Relaxed structures from a DFT study of these cases:
- cleavage on the (10-11) plane of Si3N4 (P63/m); β-Si3N4-type structure
- the (10-11) surface of Si3N4 (P63/m); β-Si3N4-type structure, cut between atomic planes 0.26 Å apart, with N outermost on both sides

They can include metastable forms, forms that only their symmetry keeps from distorting, and reference structures, such as a clean host or a free molecule. Many lattices were held, and may come from another functional. Learned potentials proposed many of the starting structures, and made any amorphous part.

A slab (48 N and 36 Si atoms), relaxed in r2SCAN with the first 22 atoms held:
84
Lattice="7.6034 0 0 3.8017 7.1969 0 0 0 29.3" pbc="T T F"
N 2.784 0.811 13.095
N 7.603 0.793 13.087
Si 6.222 4.444 13.11
Si 9.195 4.777 13.257
Si 6.012 1.412 13.36
Si 1.381 1.744 13.506
N 4.82 5.377 13.522
N 7.603 5.396 13.53
N 6.194 2.99 14.056
Si 7.394 6.966 14.222
N 5.176 0.414 14.507
N 10.031 4.603 14.767
Si 4.012 5.248 15.052
N 1.409 2.027 15.218
N 3.802 6.818 15.744
Si 6.222 3.272 15.767
N 6.585 6.836 15.752
Si 9.195 3.605 15.914
Si 6.012 0.24 16.017
Si 1.381 0.572 16.164
N 4.82 4.205 16.179
N 7.603 4.223 16.187
N 5.102 5.009 6.976
Si 3.491 4.737 7.23
N 9.601 5.554 7.263
N 7.547 3.382 7.4
N 2.865 3.254 7.754
N 3.769 0.452 7.913
Si 5.936 6.562 7.898
Si 6.125 3.907 8.028
Si 8.882 3.99 8.099
Si 9.086 6.924 8.104
N 0.946 0.422 8.198
Si 3.632 2.075 8.771
N 6.452 5.333 8.952
N 5.221 2.753 9.07
N 9.951 7.04 9.546
Si 7.824 0.427 9.682
N 9.043 4.372 9.857
N 2.831 1.957 10.341
N 7.625 2.002 10.378
Si 6.24 5.661 10.573
Si 9.179 5.924 10.642
Si 6.028 2.605 10.652
Si 9.029 2.915 10.801
N 4.792 6.559 10.876
N 7.626 6.596 10.949
N 6.189 4.16 11.417
Si 3.617 0.984 11.566
N 5.191 1.631 11.838
N 10.033 5.767 12.125
Si 4.007 6.423 12.399
N 9.05 3.192 12.531
N 6.157 1.824 16.743
Si 7.398 5.79 16.875
N 8.975 6.446 17.149
N 2.412 3.385 17.436
Si 3.986 4.033 17.708
N 1.414 0.856 17.857
N 3.779 5.618 18.325
N 6.613 5.654 18.398
Si 6.177 2.102 18.473
Si 1.575 2.412 18.622
Si 9.83 6.289 18.632
Si 5.165 6.553 18.7
N 7.582 3.015 18.896
N 4.773 3.06 18.933
N 6.163 0.645 19.417
Si 7.382 4.59 19.592
N 9.058 5.174 19.728
N 2.382 2.263 20.204
N 4.953 6.88 20.322
Si 3.971 2.942 20.503
N 6.657 4.595 21.076
Si 6.324 1.027 21.175
Si 1.478 1.109 21.245
Si 9.922 5.29 21.169
N 3.834 4.564 21.361
Si 5.469 5.651 21.376
N 4.738 1.763 21.52
N 7.66 1.634 21.873
Si 4.112 0.279 22.044
N 9.408 6.659 22.011
N 2.502 0.007 22.298

A slab (48 N and 36 Si atoms), relaxed in r2SCAN with the first 25 atoms held:
84
Lattice="7.6034 0 0 3.8017 7.1969 0 0 0 28.3" pbc="T T F"
N 2.784 1.983 12.099
N 7.603 1.965 12.091
Si 6.222 5.616 12.114
Si 9.195 5.949 12.261
Si 6.012 2.584 12.364
Si 8.985 2.917 12.51
N 4.82 6.549 12.526
N 7.603 6.568 12.534
N 6.194 4.162 13.06
Si 3.592 0.941 13.226
N 5.176 1.586 13.511
N 10.031 5.775 13.771
Si 4.012 6.42 14.056
N 9.013 3.199 14.222
N 7.603 0.793 14.748
N 2.784 0.811 14.756
Si 6.222 4.444 14.772
Si 9.195 4.777 14.918
Si 6.012 1.412 15.021
Si 1.381 1.744 15.168
N 4.82 5.377 15.183
N 7.603 5.396 15.191
N 6.194 2.99 15.717
Si 7.394 6.966 15.884
N 5.176 0.414 16.168
N 9.131 6.806 6.173
N 7.673 4.515 6.446
N 2.931 4.446 6.746
Si 9.116 5.291 6.928
Si 2.4 0.935 7.135
Si 5.267 0.905 7.106
N 3.842 1.83 7.065
N 0.993 1.677 7.223
Si 6.37 4.931 7.274
Si 3.657 3.461 7.825
N 6.219 6.545 7.789
N 5.313 3.926 8.17
N 6.168 1.008 8.543
Si 7.807 1.587 8.679
N 9.02 5.554 8.853
N 2.876 3.199 9.408
N 7.653 3.154 9.428
Si 6.182 6.803 9.521
Si 9.177 7.076 9.61
Si 6.065 3.73 9.728
Si 9.049 4.119 9.789
N 0.976 0.525 9.882
N 3.782 0.553 9.872
N 6.183 5.326 10.419
Si 3.604 2.141 10.551
N 5.191 2.758 10.867
N 10.009 6.959 11.137
Si 7.793 0.398 11.394
N 9.034 4.371 11.555
N 2.419 4.572 16.447
Si 4.003 5.215 16.698
N 1.41 2.007 16.884
Si 6.218 3.278 17.419
N 3.788 6.774 17.397
N 6.581 6.829 17.411
Si 9.221 3.562 17.605
Si 6.018 0.219 17.671
Si 1.349 0.538 17.783
N 4.819 4.221 17.87
N 7.621 4.192 17.907
N 6.275 1.812 18.342
Si 7.419 5.799 18.499
N 8.986 6.438 18.834
N 2.466 3.364 19.133
Si 4.008 4.117 19.423
N 1.311 0.803 19.481
Si 6.374 2.128 20.027
N 6.561 5.574 20.036
N 3.754 5.682 20.196
Si 1.756 2.254 20.308
N 4.972 3.097 20.442
Si 9.716 6.302 20.469
Si 5.2 6.58 20.478
N 7.747 2.918 20.697
Si 7.669 4.592 20.922
N 5.769 0.792 20.99
Si 4.329 1.715 21.195
N 2.757 1.642 21.533
N 8.961 5.291 21.546

A slab (48 N and 36 Si atoms), relaxed in r2SCAN with the first 22 atoms held:
84
Lattice="7.6034 0 0 3.8017 7.1969 0 0 0 29.3" pbc="T T F"
N 2.783 0.811 13.095
N 7.603 0.793 13.087
Si 6.222 4.444 13.11
Si 9.194 4.777 13.257
Si 6.012 1.412 13.36
Si 1.381 1.745 13.506
N 4.819 5.378 13.521
N 7.603 5.396 13.53
N 6.194 2.99 14.055
Si 7.393 6.966 14.222
N 5.176 0.414 14.506
N 10.03 4.603 14.767
Si 4.011 5.248 15.051
N 1.409 2.027 15.218
N 3.801 6.818 15.744
Si 6.222 3.272 15.767
N 6.585 6.836 15.752
Si 9.194 3.605 15.914
Si 6.012 0.24 16.017
Si 1.381 0.572 16.164
N 4.819 4.205 16.179
N 7.603 4.224 16.187
N 5.313 5.032 6.879
N 9.577 5.754 7.312
N 7.748 3.363 7.463
Si 3.705 5.308 7.502
Si 5.996 6.48 7.834
N 3.603 0.587 7.945
N 3.085 3.651 7.903
Si 6.275 3.911 7.959
Si 9.029 4.169 8.088
N 4.389 6.967 8.163
Si 8.921 7.028 8.181
Si 3.683 2.296 8.776
N 5.343 2.745 9.019
N 6.573 5.338 8.953
N 9.804 7.126 9.633
Si 7.704 0.329 9.716
N 9.037 4.417 9.906
N 2.872 2.029 10.33
N 7.677 1.952 10.324
Si 6.075 2.586 10.627
Si 6.246 5.644 10.565
Si 9.124 5.941 10.696
Si 9.043 2.936 10.784
N 4.763 6.513 10.862
N 7.578 6.614 10.997
N 6.208 4.142 11.41
Si 3.62 1.019 11.564
N 5.204 1.645 11.834
N 10.019 5.793 12.155
Si 4.002 6.421 12.41
N 9.039 3.191 12.525
N 6.167 1.826 16.748
Si 7.402 5.792 16.863
N 8.988 6.42 17.119
N 2.398 3.372 17.44
Si 3.983 3.998 17.71
N 1.394 0.875 17.863
N 3.826 5.6 18.276
N 6.641 5.7 18.411
Si 6.163 2.081 18.49
Si 1.527 2.431 18.646
Si 9.884 6.273 18.577
Si 5.158 6.57 18.708
N 4.731 2.988 18.943
N 7.529 3.065 18.95
N 6.169 0.6 19.368
Si 7.502 4.688 19.558
N 9.203 5.087 19.64
N 2.26 2.272 20.255
N 4.831 6.876 20.321
Si 3.92 2.721 20.497
N 7.015 5.246 21.11
Si 10.087 5.185 21.092
Si 6.177 0.848 21.186
Si 1.327 1.106 21.315
N 3.999 4.43 21.329
N 4.517 1.366 21.37
Si 5.408 5.734 21.44
N 7.458 1.654 21.81
Si 7.699 6.905 21.771
N 9.43 6.46 21.962
N 6.091 7.182 22.395

A slab (48 N and 36 Si atoms, net moment 1.9 μB), relaxed in r2SCAN with the first 25 atoms held:
84
Lattice="7.6034 0 0 3.8017 7.1969 0 0 0 28.3" pbc="T T F"
N 2.784 1.983 12.099
N 7.603 1.965 12.091
Si 6.222 5.616 12.114
Si 9.195 5.949 12.261
Si 6.012 2.584 12.364
Si 8.985 2.917 12.51
N 4.82 6.549 12.526
N 7.603 6.568 12.534
N 6.194 4.162 13.06
Si 3.592 0.941 13.226
N 5.176 1.586 13.511
N 10.031 5.775 13.771
Si 4.012 6.42 14.056
N 9.013 3.199 14.222
N 7.603 0.793 14.748
N 2.784 0.811 14.756
Si 6.222 4.444 14.772
Si 9.195 4.777 14.918
Si 6.012 1.412 15.021
Si 1.381 1.744 15.168
N 4.82 5.377 15.183
N 7.603 5.396 15.191
N 6.194 2.99 15.717
Si 7.394 6.966 15.884
N 5.176 0.414 16.168
N 9.116 6.793 6.166
N 7.656 4.446 6.47
N 2.887 4.408 6.746
Si 9.039 5.301 6.941
Si 2.422 0.917 7.131
Si 5.288 0.894 7.089
N 3.859 1.83 7.051
N 1.034 1.69 7.236
Si 6.362 4.917 7.267
N 6.226 6.533 7.785
Si 3.655 3.409 7.855
N 5.275 3.952 8.176
N 6.18 1.009 8.528
Si 7.817 1.592 8.681
N 9.044 5.55 8.832
N 2.864 3.182 9.409
N 7.642 3.162 9.413
Si 6.181 6.803 9.521
Si 9.189 7.082 9.603
Si 6.057 3.736 9.731
Si 9.041 4.116 9.793
N 0.979 0.528 9.88
N 3.787 0.552 9.853
N 6.187 5.328 10.413
Si 3.603 2.131 10.563
N 5.189 2.757 10.858
N 10.013 6.953 11.123
Si 7.796 0.397 11.402
N 9.034 4.371 11.542
N 2.421 4.572 16.435
Si 4.003 5.221 16.706
N 1.411 2.008 16.879
Si 6.219 3.282 17.425
N 3.788 6.782 17.388
N 6.577 6.828 17.401
Si 9.221 3.564 17.606
Si 6.018 0.221 17.679
Si 1.351 0.541 17.8
N 4.817 4.222 17.86
N 7.622 4.197 17.892
N 6.282 1.815 18.336
Si 7.409 5.801 18.505
N 8.978 6.443 18.829
N 2.468 3.366 19.121
Si 4.006 4.131 19.422
N 1.322 0.801 19.493
Si 6.384 2.136 20.024
N 6.559 5.577 20.029
N 3.743 5.683 20.179
Si 1.765 2.263 20.311
N 4.987 3.112 20.424
Si 9.718 6.305 20.467
Si 5.19 6.579 20.527
N 7.753 2.93 20.689
Si 7.667 4.605 20.921
N 5.769 0.802 20.981
Si 4.334 1.74 21.186
N 2.771 1.71 21.548
N 8.955 5.305 21.549

A slab (48 N and 36 Si atoms), relaxed in r2SCAN with the first 22 atoms held:
84
Lattice="7.6034 0 0 3.8017 7.1969 0 0 0 28.2" pbc="T T F"
N 2.784 0.811 12.55
N 7.604 0.793 12.542
Si 6.222 4.444 12.565
Si 9.195 4.776 12.712
Si 6.013 1.412 12.815
Si 1.382 1.744 12.961
N 4.82 5.377 12.977
N 7.604 5.395 12.985
N 6.195 2.989 13.511
Si 7.394 6.965 13.677
N 5.177 0.413 13.962
N 10.031 4.603 14.222
Si 4.012 5.247 14.507
N 1.409 2.027 14.673
Si 6.222 3.272 15.222
N 3.802 6.817 15.199
N 6.586 6.836 15.207
Si 9.195 3.604 15.369
Si 6.013 0.239 15.472
Si 1.382 0.572 15.619
N 4.82 4.205 15.634
N 7.604 4.223 15.642
N 6.49 0.868 6.245
Si 7.847 1.489 6.836
N 7.706 3.203 7.044
N 8.392 5.828 6.993
Si 5.485 0.083 7.303
N 2.866 3.548 7.294
N 3.947 0.909 7.533
Si 6.832 6.71 7.512
Si 9.034 4.305 7.588
N 1.319 0.476 7.709
Si 6.277 3.71 7.765
Si 3.582 2.423 8.269
N 6.138 5.295 8.257
N 5.273 2.774 8.688
N 10.093 6.931 8.876
Si 0.293 0.325 9.174
N 8.879 4.404 9.375
N 7.662 1.941 9.821
N 2.86 2.104 9.878
Si 6.209 5.59 9.979
Si 9.195 5.968 10.011
Si 6.071 2.53 10.194
N 7.578 6.626 10.228
Si 9.019 2.953 10.278
N 4.833 6.525 10.368
N 6.211 4.125 10.882
Si 3.583 0.995 10.986
N 5.198 1.554 11.304
N 10.009 5.783 11.554
Si 3.988 6.415 11.865
N 9.003 3.196 12.012
N 6.205 1.819 16.172
Si 7.418 5.798 16.319
N 9 6.429 16.63
N 2.406 3.462 16.88
Si 4.021 4.021 17.198
N 1.393 0.891 17.302
N 6.573 5.687 17.816
Si 6.189 2.063 17.906
Si 1.533 2.486 17.99
N 3.827 5.587 17.956
Si 9.814 6.245 18.172
Si 5.196 6.623 18.205
N 4.744 2.912 18.306
N 7.545 3.074 18.363
N 6.328 0.612 18.809
Si 7.311 4.691 19.01
N 8.916 5.281 19.308
N 2.331 2.242 19.496
Si 4.022 2.593 19.915
N 5.268 6.918 19.927
Si 1.327 1.306 20.419
N 6.285 4.54 20.475
Si 6.174 0.711 20.596
N 3.657 4.107 20.651
Si 4.574 5.503 20.672
N 4.738 1.468 20.89
Si 9.722 4.933 20.881
N 7.501 1.813 21.14
N 10.617 6.385 21.19
Si 7.36 3.527 21.348
N 8.717 4.148 21.939
